Relaxed structures: R-3m KPrS2(10-14) on R-3m KYS2(10-14)

1 cell of KPrS2(10-14) on 1 of KYS2(10-14), with [1-210] along [1-210]; the film is strained by −1.6% and −4.3% in the plane and +1.5% along its normal. The learned potential PET-MAD placed the film on the substrate, for up to three pairs of terminations. DFT then relaxed up to 6 Å on each side of the interface, with the rest of the substrate held and the rest of the film rigid, and the same atoms of each slab alone.

The interface (13 K, 6 Pr, 26 S and 7 Y atoms), relaxed in r2SCAN+rVV10:
52
Lattice="4.0265 0 0 0 8.6315 0 0 0 50.4" pbc="T T F"
K 0.005 5.948 6.987
S 2.016 8.435 6.981
S 2.015 3.459 7.333
Y 0 1.541 7.364
S 0.001 1.663 10.009
Y 2.013 3.578 10.081
K 2.015 7.832 10.081
S 4.026 5.428 10.26
S 2.013 3.556 12.857
K 0 1.118 13.036
Y 0 5.434 13.036
S 2.013 7.311 13.216
S 0 5.435 15.795
K 2.013 2.996 15.974
Y 2.013 7.312 15.974
S 0 0.558 16.154
S 2.013 7.313 18.733
Y 0 0.559 18.912
K 0 4.875 18.912
S 2.013 2.437 19.091
S 0.003 0.567 21.673
K 2.017 6.76 21.836
Y 2.017 2.444 21.854
S 0.005 4.319 22.028
S 2.021 2.464 24.62
K 0.009 0.04 24.794
Y 0.008 4.334 24.785
S 2.022 6.22 24.923
S 0.011 4.311 27.573
K 2.026 1.992 27.798
Pr 2.025 6.287 27.788
S 0.013 8.28 27.97
S 2.028 6.313 30.684
K 0.016 3.986 30.852
Pr 0.015 8.297 30.86
S 2.029 1.656 31.04
S 0.019 8.296 33.741
Pr 2.03 1.676 33.928
K 2.03 5.993 33.928
S 0.015 3.69 34.118
S 2.032 1.653 36.821
Pr 0.017 3.663 37.008
K 0.017 7.98 37.008
S 2.028 5.677 37.197
S 0.018 3.728 39.937
K 2.032 1.425 40.117
Pr 2.03 5.71 40.128
S 0.016 7.738 40.25
S 2.035 5.842 43.016
Pr 0.017 7.88 43.075
K 0.022 3.464 43.278
S 2.032 1.121 43.356

The slab of R-3m KYS2(10-14) alone (7 K, 14 S and 7 Y atoms), relaxed in r2SCAN+rVV10:
28
Lattice="4.0265 0 0 0 8.6315 0 0 0 32" pbc="T T F"
K 0.005 5.948 7.012
S 2.016 8.435 7.006
Y 0 1.541 7.389
S 2.015 3.459 7.358
S 0.001 1.663 10.034
Y 2.013 3.578 10.106
K 2.015 7.832 10.106
S 4.026 5.428 10.285
S 2.013 3.556 12.882
K 0 1.118 13.061
Y 0 5.434 13.061
S 2.013 7.311 13.241
S 0 5.435 15.82
K 2.013 2.996 15.999
Y 2.013 7.312 15.999
S 0 0.558 16.178
S 2.013 7.313 18.758
Y 0 0.559 18.937
K 0 4.875 18.937
S 2.013 2.437 19.116
S 0.001 0.563 21.719
Y 2.014 2.411 21.888
K 2.016 6.79 21.886
S 0.001 4.324 21.969
S 2.015 2.533 24.643
Y 0.002 4.442 24.603
K 0.003 0.047 24.994
S 2.015 6.183 24.99

The strained slab of R-3m KPrS2(10-14) alone (6 K, 6 Pr and 12 S atoms), relaxed in r2SCAN+rVV10:
24
Lattice="4.0265 0 0 0 8.6315 0 0 0 28.8" pbc="T T F"
K 2.043 2.042 6.573
S 0.03 4.411 6.558
Pr 2.043 6.271 6.906
S 0.03 8.294 6.896
S 2.043 6.401 9.675
K 0.03 4.054 9.786
Pr 0.029 8.421 9.771
S 2.043 1.748 9.959
S 0.031 8.39 12.672
Pr 2.042 1.77 12.859
K 2.042 6.087 12.859
S 0.027 3.784 13.049
S 2.044 1.746 15.752
Pr 0.029 3.757 15.939
K 0.029 8.074 15.938
S 2.04 5.771 16.128
S 0.03 3.822 18.868
K 2.044 1.52 19.048
Pr 2.042 5.804 19.059
S 0.028 7.832 19.181
S 2.047 5.936 21.947
Pr 0.029 7.974 22.005
K 0.034 3.558 22.209
S 2.044 1.216 22.287
